Relaxed structures from a DFT study of an O vacancy near the interface of amorphous HfO2 on amorphous InGa3Zn2O8

They can include metastable forms and reference structures, such as a clean host or a free molecule. Learned potentials proposed many of the starting structures, and made any amorphous part.

A periodic cell (Ga60Hf80In20O319Zn40), relaxed in HSE06:
519
Lattice="11 11 0 -11 11 0 0 0 25.96" pbc="T T T"
O -4.75 8.376 0.035
O 8.269 12.512 0.009
Ga 0.878 4.88 0.145
O 6.03 8.554 0.112
Ga 0.866 15.846 0.124
O 0.687 1.37 0.407
O 0.643 12.384 0.443
Ga -9.221 9.349 0.546
Ga 1.767 9.443 0.554
O -6.697 10.999 0.641
O 4.434 5.753 0.733
O 4.258 11.015 0.682
O 4.498 16.742 0.732
O 0.472 19.072 0.793
O -0.732 5.893 0.923
O 0.377 8.22 0.891
O -7.572 8.47 0.892
O 3.344 8.467 0.924
O -0.748 16.849 0.88
Zn -6.233 12.892 1.02
Zn 4.775 12.892 1.027
In -1.19 13.492 1.145
In -1.205 2.474 1.154
O 7.776 9.91 1.21
O -3.263 10.034 1.218
O -3.767 16.811 1.482
O 1.795 5.546 1.645
Zn 7.322 11.786 1.616
O 1.804 16.505 1.625
O -3.824 5.843 1.703
Zn 7.076 7.883 1.661
Zn -3.668 11.901 1.666
Zn -3.957 7.95 1.797
In -1.221 9.801 1.848
In 9.808 9.814 1.793
O -9.941 10.367 1.94
Ga 4.534 9.742 2.044
O 1.063 10.415 1.992
Zn -5.301 15.648 1.956
Ga -6.507 9.783 2.081
O -4.793 13.662 2.117
Zn 5.687 15.579 2.078
Ga 0.481 6.806 2.248
Ga -9.577 12.288 2.155
Ga 1.421 12.311 2.185
O -7.836 13.029 2.204
O 3.158 13.05 2.219
O 6.198 13.646 2.157
Ga 0.488 17.768 2.216
O -2.002 18.753 2.322
O 0.607 3.032 2.414
O -2.054 7.808 2.372
O 0.595 14.047 2.435
In 3.447 17.768 2.434
In 3.431 6.779 2.478
O -1.643 11.868 2.467
O 9.359 11.85 2.479
Ga -2.131 16.644 2.476
O -2.077 3.752 2.591
Ga -2.125 5.634 2.561
O -2.082 14.758 2.572
Zn 2.623 3.859 2.693
Zn 2.601 14.864 2.715
O 5.216 8.043 2.844
O -5.796 8.081 2.852
O 5.829 11.034 2.923
O -5.222 11.063 2.962
O 1.707 18.843 3.1
O 1.69 7.859 3.153
O 4.237 4.919 3.349
O 4.207 15.938 3.373
O -0.419 5.814 3.535
O 3.398 10.149 3.469
O -7.657 10.16 3.472
O -0.433 16.823 3.523
Zn -3.494 13.945 3.581
Zn 7.537 13.865 3.598
Ga -9.498 9.639 3.72
Ga 1.56 9.668 3.731
Zn -6.953 12.001 3.725
Zn 4.074 11.991 3.703
Ga 0.152 4.089 3.891
Ga 0.132 15.106 3.908
O -0.702 20.617 3.947
O -0.748 9.652 3.992
O -9.829 11.738 4.08
O 1.179 11.756 4.113
O -2.887 17.049 4.231
O -2.822 6.069 4.318
Ga 6.756 10.641 4.438
In -1.993 7.987 4.517
Ga -4.269 10.659 4.46
In -0.919 11.793 4.508
In 10.084 11.777 4.494
In -1.964 18.938 4.457
O 1.894 4.305 4.55
O 1.873 15.322 4.576
Ga -5.596 7.874 4.713
Ga 5.449 7.871 4.694
O -3.951 8.89 4.691
O 7.091 8.879 4.684
O 3.464 6.9 4.872
O 8.025 11.951 4.939
O 3.463 17.927 4.881
O -0.731 2.955 5.037
O -2.974 11.934 4.959
O -0.754 13.968 5.048
Ga 3.472 5.056 5.145
O -4.392 14.552 5.114
O 6.611 14.568 5.092
Ga 3.448 16.081 5.164
O -7.33 12.957 5.292
O 3.69 12.957 5.27
Ga -3.794 16.194 5.542
Ga -3.793 5.197 5.559
O 1.615 9.302 5.582
O 1.591 20.287 5.575
O -5.121 6.436 5.719
O 5.884 6.434 5.717
O 5.857 11.226 5.939
O -5.153 11.243 5.968
In -9.111 12.236 6.022
In 1.911 12.268 6.033
Ga 2.757 8.019 6.123
Ga 2.749 19.035 6.143
Zn -5.94 13.897 6.18
Zn 5.066 13.916 6.154
O 4.567 8.686 6.329
O -6.441 8.693 6.352
O -1.289 18.882 6.424
O -1.282 7.909 6.463
O -0.208 0.312 6.553
O -0.202 11.332 6.574
Zn 0.01 9.329 6.677
Ga 7.424 12.086 6.746
Zn -0.011 20.307 6.675
Ga -0.555 3.396 6.802
O 4.069 4.529 6.829
Ga -3.566 12.093 6.761
Ga -0.558 14.396 6.815
O 4.064 15.534 6.831
Ga -6.269 10.38 7.112
Ga 4.734 10.375 7.087
O 1.04 2.622 7.325
O -0.46 5.142 7.286
O -3.058 5.189 7.276
O 1.053 13.65 7.329
O -0.465 16.145 7.292
O -3.056 16.183 7.258
Zn -5.351 7.236 7.417
Zn 5.651 7.238 7.41
O -7.988 10.99 7.385
O 3.027 11.011 7.388
O -1.915 2.329 7.571
Ga -1.876 6.609 7.618
O -4.683 13.312 7.582
O -1.914 13.33 7.589
O 6.311 13.311 7.562
Ga -1.885 17.609 7.611
O 2.047 7.42 7.705
O 2.042 18.42 7.717
O -2.709 10.763 7.798
O 8.293 10.761 7.778
O -3.607 7.644 8.235
O 7.398 7.644 8.226
Ga -1.102 11.647 8.204
Ga 9.896 11.651 8.185
Zn 0.927 5.89 8.271
Zn 0.921 16.888 8.28
O -5.233 10.389 8.611
O 5.772 10.394 8.586
In -3.317 3.6 8.668
O 0.413 9.8 8.665
In -3.317 14.607 8.679
O 0.403 20.786 8.656
Ga 4.208 4.67 8.763
Ga 7.436 9.413 8.842
Ga 4.211 15.668 8.766
O -6.461 6.65 8.894
O 4.542 6.66 8.889
Ga -3.559 9.411 8.857
Ga -8.81 10.326 8.899
Ga 2.198 10.346 8.899
Zn 1.781 2.648 9.022
Zn 1.771 13.664 9.039
O -0.802 6.89 9.21
Zn -5.526 12.536 9.194
Zn 5.465 12.531 9.175
O -7.229 13.877 9.155
O 3.768 13.881 9.16
O -0.812 17.89 9.212
Ga 2.846 7.391 9.443
Ga 2.844 18.382 9.456
O 2.372 5.461 9.595
O -7.554 9.169 9.588
O 3.448 9.178 9.581
O -4.99 15.64 9.552
O 6.015 15.634 9.556
O 2.359 16.462 9.607
Ga -0.275 8.685 10.01
O -9.052 11.766 9.971
O 1.949 11.782 9.977
O -1.102 11.985 10.037
O 9.901 11.986 10.02
Ga -0.286 19.679 10.008
O -2.051 9.312 10.127
O 8.938 9.321 10.116
O -3.827 13.064 10.111
O 7.172 13.054 10.084
In -4.674 6.64 10.187
In 6.317 6.64 10.188
O -2.133 4.155 10.436
O -2.146 15.162 10.449
O -4.574 8.834 10.485
O 6.415 8.833 10.472
O 1.336 7.823 10.602
O 1.326 18.818 10.61
Ga -1.445 5.862 10.676
Ga -6.14 9.882 10.67
Ga 4.854 9.882 10.672
Ga -1.452 16.864 10.684
O 1.137 3.142 10.764
O -6.178 11.701 10.777
O 4.823 11.7 10.768
O 1.108 14.152 10.774
Ga -2.692 11.946 11.024
Ga 8.307 11.94 11.001
Zn -10.525 11.433 11.125
Zn 0.478 11.448 11.139
O -2.854 6.851 11.171
In -7.692 12.995 11.204
In 3.315 12.996 11.211
O -2.86 17.861 11.169
Ga 1.853 4.806 11.4
Ga 1.83 15.808 11.413
Zn -3.749 14.485 11.581
Zn 7.252 14.48 11.556
O 3.541 4.014 11.704
O -0.021 5.316 11.686
Ga -3.045 8.808 11.679
Ga 7.943 8.813 11.667
O 3.518 15.014 11.708
O -0.045 16.32 11.718
O -5.907 6.661 11.865
O 5.098 6.655 11.877
O 0.095 9.6 11.858
O 0.077 20.587 11.852
In -0.708 3.142 12.029
In -0.714 14.148 12.07
O -3.291 10.69 12.218
O 7.687 10.692 12.194
O -6.481 9.363 12.381
O 4.511 9.364 12.383
Ga 4.735 5.044 12.547
Ga 1.135 8.033 12.492
O -2.627 13.107 12.517
O 8.377 13.101 12.489
Ga 4.727 16.048 12.524
Ga 1.124 19.023 12.5
O 0.001 1.286 12.812
O 2.112 6.316 12.818
O -0.004 12.286 12.831
O 2.096 17.311 12.832
O -8.174 11.948 12.925
O 2.821 11.956 12.932
O -4.759 15.117 13.009
O 6.22 15.097 12.969
Zn -5.306 8.05 13.183
Zn 5.692 8.055 13.18
O 1.282 3.715 13.341
O -0.407 7.399 13.402
O -3.4 8.243 13.364
O 7.596 8.256 13.358
O 1.265 14.709 13.362
O -0.408 18.397 13.439
Zn -0.606 10.416 13.475
Zn 10.388 10.417 13.461
Zn -7.546 10.215 13.619
Zn 3.447 10.221 13.621
O -1.287 4.194 13.806
Hf 0.256 5.516 13.863
O -1.294 15.188 13.864
Hf 0.249 16.509 13.903
Hf 1.573 1.937 14.099
O 2.107 8.609 14.058
Hf -3.57 11.803 14.106
Hf 7.417 11.799 14.076
Hf 1.57 12.93 14.125
O 2.106 19.606 14.058
O 4.307 5.233 14.392
O 4.303 16.237 14.37
Zn -2.081 7.453 14.524
Zn -2.077 18.483 14.52
Hf 3.183 6.919 14.709
O -2.062 10.683 14.743
O 8.926 10.677 14.718
O -5.257 13.029 14.746
O 5.731 13.011 14.711
Hf 3.181 17.915 14.713
O -6.078 7.932 14.964
O 4.932 7.92 14.965
Hf 5.736 15.003 15.041
O -10.471 10.777 15.059
O 0.541 10.795 15.075
Hf -5.251 15.016 15.077
O 6.132 10.604 15.25
O -4.871 10.614 15.266
O 8.479 13.125 15.324
O 1.663 5.677 15.358
O -2.518 13.124 15.372
O 1.666 16.672 15.385
O -7.703 10.571 15.517
O 3.291 10.573 15.521
O -7.963 13.429 15.503
O 3.035 13.427 15.517
O -3.67 5.044 15.579
O -0.919 5.938 15.609
O -3.656 16.032 15.66
O -0.904 16.92 15.662
O 0.41 2.178 15.755
Hf -1.866 4.078 15.8
O 0.41 13.193 15.787
Hf -1.844 15.07 15.869
Hf -9.424 9.442 16.147
Hf -1.045 11.842 16.128
Hf 9.945 11.837 16.097
Hf -6.397 11.964 16.12
Hf 4.615 11.959 16.116
O -3.042 7.878 16.157
Hf 1.585 9.445 16.158
O -3.025 18.864 16.155
Hf 6.177 8.845 16.407
Hf -4.832 8.851 16.421
O 2.722 7.67 16.598
O 2.712 18.671 16.6
O 0.001 8.099 16.71
O 0.004 19.096 16.723
O -0.045 4.105 17.05
O 5.416 14.957 17.025
Hf 1.827 2.97 17.148
Hf 0.676 6.186 17.067
O -5.59 14.977 17.075
O -0.034 15.093 17.12
Hf 0.688 17.186 17.105
Hf 1.84 13.968 17.182
O -0.883 10.377 17.516
O 10.107 10.372 17.496
O -5.515 7.194 17.553
O 5.512 7.192 17.578
O -5.045 12.21 17.615
O 5.983 12.231 17.584
O -2.556 4.278 17.713
Hf -1.86 8.488 17.741
Hf -1.859 19.476 17.741
Hf -4.15 5.627 17.79
O 4.938 9.737 17.846
O -2.541 15.273 17.802
Hf -4.147 16.603 17.844
O -1.469 1.834 17.867
O -6.058 9.721 17.9
O -3.51 9.687 17.89
O 7.499 9.68 17.867
O 2.165 10.048 17.912
O -8.825 10.065 17.887
O -1.444 12.833 17.917
O -7.501 12.858 17.884
O 3.522 12.851 17.889
O 2.17 4.811 17.996
O 2.188 15.819 18.021
Hf -7.322 8.085 18.435
Hf 3.704 8.08 18.441
O 1.049 1.746 18.544
O 1.089 12.738 18.59
O -2.751 6.843 18.68
O -2.757 17.836 18.72
Hf -5.723 13.82 18.812
Hf 5.3 13.841 18.794
Hf -0.948 3.651 18.896
O -0.237 5.759 18.906
O -0.248 16.749 18.949
O 1.682 7.506 18.993
Hf -0.933 14.645 18.968
O 1.652 18.504 18.996
Hf -4.59 10.928 19.199
Hf 6.431 10.942 19.159
Hf 10.093 11.428 19.232
Hf -0.909 11.406 19.272
Hf -8.322 11.476 19.305
Hf 2.732 11.457 19.315
O 6.065 15.781 19.4
O -0.857 8.43 19.542
O -4.848 15.705 19.495
O 3.844 6.397 19.633
O -0.87 19.404 19.551
O 3.831 17.449 19.663
O -4.083 13.1 19.812
O 6.942 13.117 19.794
Hf 1.787 5.609 19.903
Hf 1.791 16.619 19.927
O -6.373 11.924 19.985
O 4.681 11.928 19.962
O -7.721 9.413 20.09
O 3.329 9.409 20.09
O -10.211 10.767 20.146
O -2.64 10.795 20.103
O 8.372 10.808 20.083
O 0.801 10.779 20.204
O 0.735 3.884 20.309
O -2.127 4.527 20.279
O 0.785 14.863 20.314
O -1.128 2.079 20.445
Hf -1.535 6.503 20.442
O -6.819 14.427 20.431
O 4.211 14.423 20.43
Hf 0.987 8.759 20.497
O -1.085 13.051 20.499
O -2.054 15.525 20.454
Hf -1.539 17.536 20.482
Hf 0.95 19.77 20.527
O 6.138 9.709 20.784
O -4.866 9.734 20.898
O 2.453 12.52 21.137
O -8.651 12.579 21.123
Hf 4.715 5.318 21.186
Hf 4.754 16.312 21.154
O 0.409 6.793 21.265
O -2.945 7.669 21.32
Hf 7.638 14.238 21.301
Hf -3.502 14.331 21.297
O 0.407 17.767 21.292
O -2.948 18.684 21.369
Hf 0.557 2.287 21.531
Hf 0.658 13.222 21.483
O 2.651 5.589 21.731
Hf 8.047 9.626 21.742
O 2.674 16.588 21.745
Hf -2.919 9.617 21.778
Hf -6.614 9.034 21.86
Hf 4.458 9.056 21.902
O -0.757 9.451 21.925
O -0.701 20.465 21.889
O -4.352 4.893 21.957
O -5.713 7.162 21.997
O 5.234 7.151 21.996
Hf -6.822 12.991 21.991
Hf 4.276 12.995 22.002
O -4.389 15.964 22.034
O 2.3 8.44 22.105
O 2.293 19.437 22.135
O -1.868 5.721 22.511
O -6.758 10.949 22.535
O -4.814 13.128 22.476
O 6.278 13.136 22.523
O 4.381 10.972 22.554
O -1.893 16.881 22.75
O -2.234 2.752 22.919
Hf -3.779 6.655 22.942
O -6.776 14.956 22.899
O 4.267 14.955 22.889
Hf 1.636 6.792 23.049
Hf -3.865 17.773 23.044
O 0.521 3.473 23.121
O -2.47 13.931 23.076
O 0.564 14.425 23.075
Hf 1.653 17.77 23.068
O 0.424 0.946 23.243
O 6.751 8.87 23.239
O 0.399 11.936 23.22
O -3.913 8.708 23.415
O 8.66 10.594 23.475
O -2.38 10.753 23.461
Hf -0.364 10.149 23.71
Hf -1.189 15.325 23.732
Hf -0.315 21.139 23.712
Hf -1.307 4.329 23.827
O 0.397 8.248 23.999
O -6.739 8.905 24.015
O 4.124 8.916 24.04
O -7.827 12.694 24.025
O 3.215 12.691 24.002
O 0.349 19.198 23.951
O 3.064 6.329 24.395
Hf -3.998 13.133 24.398
O 3.095 17.332 24.414
O 0.292 5.811 24.483
O -5.223 5.962 24.463
O 5.769 6.029 24.503
Hf 7.114 13.192 24.455
O 0.308 16.794 24.479
Hf -7.109 10.833 24.562
Hf 4.022 10.86 24.583
Hf 1.285 2.187 24.678
O -4.874 11.305 24.698
Hf 1.32 13.085 24.684
Hf 4.149 4.52 24.768
O -2.59 6.787 24.754
O 6.181 11.27 24.78
Hf 4.145 15.456 24.766
O -2.77 18.554 24.802
O -3.009 4.037 24.904
O -9.074 10.288 24.95
O 1.917 10.443 24.993
Hf 7.545 9.688 25.067
Hf -3.517 9.832 25.089
Hf -0.848 18.381 25.34
Hf -6.395 7.432 25.358
Hf -0.809 7.376 25.374
Hf 4.545 7.455 25.39
O -1.434 9.426 25.42
O -5.545 14.038 25.393
O 5.421 13.99 25.408
O 2.322 14.791 25.435
O -0.319 3.521 25.532
O 2.345 3.832 25.463
O -0.337 14.483 25.468
O -1.245 20.549 25.526
Zn -3.366 16.14 25.609
Zn -3.759 5.543 25.793
O -2.793 12.653 25.927
